Relaxed point defects in Ba2ZrO4 (I4/mmm)

Each is one defect in a periodic cell, named by the atoms that it adds and removes. Nearby atoms may have rearranged, and its site needn't be the most stable one. Unless it was free, the lattice is the bulk crystal's, which may come from another functional.

One interstitial Ga atom (Ba18GaO36Zr9, charge +3), loosely relaxed in r2SCAN:
64
Lattice="-6.2947 -6.2947 -6.7371 -6.2947 6.2947 -6.7371 6.2947 -6.2947 -6.7371" pbc="T T T"
O -6.275 -6.267 -18.103
O -4.165 -8.376 -15.587
Ba -2.098 -6.346 -15.481
O -4.293 -4.199 -15.524
Ba -2.097 -2.05 -15.48
Ba -6.233 -6.247 -15.441
Ba -6.232 -2.148 -15.442
O -2.098 -4.201 -13.686
O -8.393 -2.058 -13.636
O -2.098 -8.427 -13.508
Zr -4.135 -4.198 -13.476
Zr -0.062 -4.197 -13.476
Zr -4.201 -0.005 -13.474
O -0.03 -10.492 -13.445
O -4.183 -6.29 -13.411
O -0.013 -6.289 -13.411
O -4.18 -2.106 -13.412
O -0.015 -2.105 -13.411
O -6.254 -4.197 -13.303
Ba -2.098 -6.639 -11.587
Ba -2.098 -1.752 -11.587
Ba -10.434 -2.042 -11.51
Ba -6.35 -2.041 -11.51
O 0.019 -8.422 -11.366
O -8.393 -0.089 -11.43
O -4.216 0.026 -11.368
O -3.638 -4.195 -11.202
O -0.563 -4.197 -11.203
Ga -2.101 -4.195 -10.107
O -2.099 -5.734 -9.017
O -2.1 -2.657 -9.017
O 2.129 -6.315 -8.85
O -6.325 -2.082 -8.848
O -6.197 2.099 -8.787
O -2.096 2.095 -8.835
Ba 4.195 -4.196 -8.728
Ba -4.258 0.047 -8.705
Ba -4.259 4.147 -8.705
Ba -4.547 -4.198 -8.634
Ba 0.35 -4.198 -8.634
O -2.098 -0.042 -6.896
O -4.19 -6.283 -6.817
O -0.007 -6.284 -6.819
O 4.197 -6.261 -6.772
O -4.189 -2.112 -6.815
O -0.006 -2.111 -6.818
Zr -2.099 -6.232 -6.739
O 2.129 -4.198 -6.708
Zr -2.098 -2.163 -6.738
Zr -6.289 -2.095 -6.734
Zr 2.094 -2.096 -6.736
Zr -2.098 2.098 -6.742
Zr -6.29 6.29 -6.735
O -4.237 2.097 -6.567
O -2.097 -4.197 -6.533
Ba -4.14 -0.058 -4.773
Ba -0.054 -0.057 -4.773
Ba -4.24 -4.198 -4.731
Ba 0.046 -4.197 -4.731
Ba 4.197 -4.197 -4.748
O -2.095 -2.012 -4.69
O 2.077 -2.126 -4.63
O -2.098 2.098 -4.64
O -0.028 -0.021 -2.111

One interstitial Ga atom (Ba18GaO36Zr9, charge +1), loosely relaxed in r2SCAN:
64
Lattice="-6.2947 -6.2947 -6.7371 -6.2947 6.2947 -6.7371 6.2947 -6.2947 -6.7371" pbc="T T T"
O -6.161 -6.287 -18.154
O -8.311 -4.23 -15.651
O -4.181 -8.385 -15.649
O -4.175 -4.041 -15.591
Ba -6.262 -6.312 -15.48
Ba -2.095 -6.316 -15.485
Ba -6.282 -2.091 -15.502
Ba -2.073 -2.094 -15.499
O -4.177 -6.296 -13.592
Zr -4.175 -4.251 -13.574
O -8.461 -2.112 -13.589
O -2.095 -8.407 -13.453
O -6.274 -4.17 -13.47
O -2.079 -4.17 -13.468
O -6.292 -0.08 -13.457
O -2.064 -0.082 -13.455
Zr -4.178 -0.011 -13.406
O -4.181 -2.161 -13.036
Ba -2.071 -10.481 -11.532
Ba -2.058 -6.32 -11.542
Ba -6.895 -2.034 -11.462
Ba -1.474 -2.035 -11.456
O -4.172 -8.382 -11.42
O 0.053 -8.385 -11.416
O -4.181 -4.444 -11.377
O 0.118 -4.199 -11.425
O -8.493 0.013 -11.419
O -4.181 0.354 -11.395
Ga -4.175 -2.574 -11.106
O -6.306 -6.273 -8.908
O -2.053 -6.273 -8.91
O -6.516 -2.111 -8.875
O -1.829 -2.109 -8.872
O -6.341 2.065 -8.911
O 2.118 -6.49 -8.795
Ba -4.177 -0.071 -8.835
Ba -4.181 4.16 -8.8
Ba -4.18 -4.293 -8.658
Ba 0.055 -4.24 -8.748
Ba 4.178 -4.231 -8.748
O 2.117 -4.222 -6.884
O -4.177 -2.136 -6.891
O -4.176 2.042 -6.874
Zr -6.261 -6.286 -6.834
O -4.179 -6.298 -6.843
Zr -2.095 -6.285 -6.836
O -6.281 -4.213 -6.789
O -2.078 -4.212 -6.79
Zr -6.29 -2.112 -6.793
Zr -2.066 -2.111 -6.791
Zr 2.116 -2.13 -6.789
O -6.281 -0.02 -6.8
O -2.075 -0.019 -6.797
Zr -6.252 2.048 -6.843
Zr -2.1 2.049 -6.845
O -6.188 4.182 -6.848
O 0.035 -2.113 -6.711
Ba -4.18 -4.194 -4.789
Ba 0.008 -4.187 -4.794
Ba -4.183 -0.034 -4.785
Ba -0.001 -0.027 -4.808
Ba -4.172 4.168 -4.839
O -2.119 -2.089 -4.675
O -2.175 2.091 -4.689

One interstitial Ga atom (Ba18GaO36Zr9, charge -1), loosely relaxed in r2SCAN:
64
Lattice="-6.2947 -6.2947 -6.7371 -6.2947 6.2947 -6.7371 6.2947 -6.2947 -6.7371" pbc="T T T"
O -6.117 -6.132 -18.147
O -8.331 -4.201 -15.634
O -4.074 -4.152 -15.55
Ba -6.296 -2.118 -15.463
Ba -6.268 -6.202 -15.435
Ba -2.099 -6.234 -15.446
Ba -2.114 -2.118 -15.432
O -2.107 -8.416 -13.58
O -4.257 -6.317 -13.641
O -6.293 -4.164 -13.509
O -4.257 -2.046 -13.497
Zr -4.21 -4.166 -13.434
Zr -0.018 -4.174 -13.36
O -8.392 -2.103 -13.42
O -0.104 -2.073 -13.391
O -2.1 -4.433 -13.273
Ba -2.127 -10.329 -11.538
Ba -10.486 -2.053 -11.517
Ba -6.311 -2.039 -11.516
O 0.035 -8.493 -11.415
Ba -2.12 -6.721 -11.395
O -4.345 -4.818 -11.371
O -8.387 -4.171 -11.387
O 0.516 -4.231 -11.395
O -8.355 0.017 -11.394
O -4.351 0.194 -11.403
Ga -2.565 -3.907 -11.209
Ba -2.136 -1.128 -11.232
O 2.122 -6.33 -8.903
Ba -0.121 -4.16 -8.89
O -6.275 -2.057 -8.906
O 2.057 -2.115 -8.925
O -2.084 -6.585 -8.829
Ba -4.245 -4.22 -8.762
Ba 4.155 -4.174 -8.779
O -2.008 -1.839 -8.78
O -6.399 2.125 -8.786
Ba -4.276 0.083 -8.681
Ba -4.246 4.182 -8.729
O -6.279 -4.181 -6.857
O -2.157 -4.197 -6.874
O 2.056 -4.171 -6.865
Zr 2.042 -2.087 -6.853
O -4.191 2.143 -6.91
Zr -6.292 -6.262 -6.799
O -4.206 -6.297 -6.83
Zr -2.113 -6.297 -6.78
O -0.028 -6.252 -6.82
Zr 2.038 -6.238 -6.843
O 4.179 -6.135 -6.794
Zr -6.282 -2.093 -6.816
O -4.201 -2.109 -6.802
Zr -2.116 -2.082 -6.76
O -0.024 -2.121 -6.744
O -6.241 -0.01 -6.734
O -2.134 0.029 -6.677
Zr -2.113 2.114 -6.739
Ba -4.199 -4.173 -4.768
Ba -0.022 -4.175 -4.785
Ba -0.055 -0.082 -4.769
Ba -4.175 -0.028 -4.765
O 2.064 -2.187 -4.683
O -2.11 -2.155 -4.626
O -0.015 -0.072 -2.134

One interstitial Ga atom (Ba18GaO36Zr9, atomic moments summing to 0.6 μB), loosely relaxed in r2SCAN:
64
Lattice="-6.2947 -6.2947 -6.7371 -6.2947 6.2947 -6.7371 6.2947 -6.2947 -6.7371" pbc="T T T"
O -6.176 -6.134 -18.146
O -8.378 -4.199 -15.64
O -4.065 -4.166 -15.575
Ba -2.092 -6.255 -15.463
Ba -6.295 -2.106 -15.464
Ba -2.099 -2.091 -15.461
Ba -6.286 -6.246 -15.441
O -2.111 -8.447 -13.593
O -6.301 -4.177 -13.593
O -4.252 -6.301 -13.527
Zr -4.233 -4.18 -13.516
Zr -0.014 -4.179 -13.385
O -8.401 -2.107 -13.422
O -4.165 -2.08 -13.441
O -0.083 -2.072 -13.42
O -2.134 -4.361 -13.2
Ba -2.121 -10.406 -11.551
Ba -10.49 -2.062 -11.513
Ba -6.303 -2.072 -11.521
O 0.021 -8.495 -11.409
Ba -2.1 -6.857 -11.401
O -4.457 -4.271 -11.398
O -8.371 -4.18 -11.397
O 0.42 -4.223 -11.386
O -8.379 0.032 -11.388
O -4.312 0.166 -11.414
Ba -2.106 -1.24 -11.272
Ga -2.405 -4.048 -11.179
O 2.091 -6.369 -8.895
O -6.258 -2.054 -8.9
O 2.051 -2.061 -8.911
O -2.1 -6.573 -8.828
Ba -0.089 -4.169 -8.835
Ba 4.17 -4.181 -8.782
O -2.088 -1.843 -8.791
O -6.437 2.115 -8.785
Ba -4.229 -4.195 -8.722
Ba -4.267 0.07 -8.696
Ba -4.246 4.172 -8.717
O -6.272 -4.182 -6.861
O -2.127 -4.195 -6.862
O 2.035 -4.183 -6.885
O -4.206 2.121 -6.881
Zr -6.283 -6.263 -6.809
O -4.204 -6.288 -6.808
Zr -2.11 -6.301 -6.763
O -0.019 -6.288 -6.814
Zr 2.049 -6.253 -6.831
O 4.185 -6.146 -6.811
Zr -6.277 -2.098 -6.819
O -4.203 -2.106 -6.77
O -0.023 -2.106 -6.767
Zr 2.044 -2.102 -6.842
Zr -2.122 2.113 -6.758
Zr -2.112 -2.077 -6.744
O -6.287 -0.01 -6.731
O -2.112 0.029 -6.682
Ba -4.194 -4.183 -4.777
Ba -0.028 -4.186 -4.772
Ba -4.187 -0.018 -4.772
Ba -0.016 -0.01 -4.781
O 2.063 -2.19 -4.681
O -2.087 -2.122 -4.629
O 0.014 -0.047 -2.15

One interstitial Ga atom (Ba18GaO36Zr9, charge +2, atomic moments summing to 0.8 μB), loosely relaxed in r2SCAN:
64
Lattice="-6.2947 -6.2947 -6.7371 -6.2947 6.2947 -6.7371 6.2947 -6.2947 -6.7371" pbc="T T T"
O -6.31 -6.188 -18.13
O -4.237 -8.348 -15.623
Ba -2.097 -6.328 -15.48
O -4.045 -4.197 -15.544
Ba -2.097 -2.068 -15.48
Ba -6.297 -6.285 -15.443
Ba -6.297 -2.109 -15.442
O -2.098 -8.489 -13.555
O -4.171 -6.301 -13.453
O -0.025 -6.301 -13.45
Zr -4.207 -4.197 -13.525
O -8.392 -2.112 -13.466
O -4.169 -2.093 -13.455
O -0.027 -2.093 -13.454
O -10.486 -0.012 -13.475
Zr -8.393 -0.014 -13.471
O -6.299 -0.011 -13.474
O -6.26 -4.197 -13.439
O -2.099 -4.201 -13.157
Ba -10.49 -2.072 -11.5
Ba -6.293 -2.072 -11.499
O -0.014 -8.5 -11.392
Ba -2.097 -6.935 -11.429
Ba -2.097 -1.462 -11.43
O -8.394 -0.04 -11.371
O -4.18 0.106 -11.393
O -4.079 -4.189 -11.315
O -0.122 -4.19 -11.315
Ga -2.1 -4.199 -11.219
O -2.096 -6.406 -8.852
O 2.055 -6.344 -8.886
O -6.249 -2.054 -8.885
O -2.097 -1.992 -8.853
Ba 4.196 -4.198 -8.768
O -6.445 2.096 -8.807
O -2.097 2.096 -8.842
Ba -4.173 -4.198 -8.677
Ba -0.023 -4.198 -8.678
Ba -4.195 0.009 -8.705
Ba -4.193 4.185 -8.705
Zr -6.263 -6.274 -6.822
Zr 2.067 -6.274 -6.821
O 4.197 -6.201 -6.818
O -6.244 -4.198 -6.838
O -2.098 -4.198 -6.766
O 2.048 -4.198 -6.838
Zr -6.263 -2.122 -6.821
Zr 2.066 -2.121 -6.821
Zr -6.284 2.098 -6.787
O -4.191 -2.09 -6.738
Zr -2.098 -2.087 -6.735
O -0.005 -2.09 -6.738
O -2.098 0.012 -6.731
O -4.231 2.098 -6.702
Zr -2.098 2.098 -6.724
Ba -4.204 -4.198 -4.759
Ba 0.009 -4.199 -4.758
Ba 4.196 -4.196 -4.801
Ba -4.194 -0.028 -4.763
Ba 0 -0.028 -4.763
O 2.112 -2.204 -4.655
O -2.098 -2.057 -4.635
O -2.098 2.098 -4.636
O 0.046 -0.049 -2.149
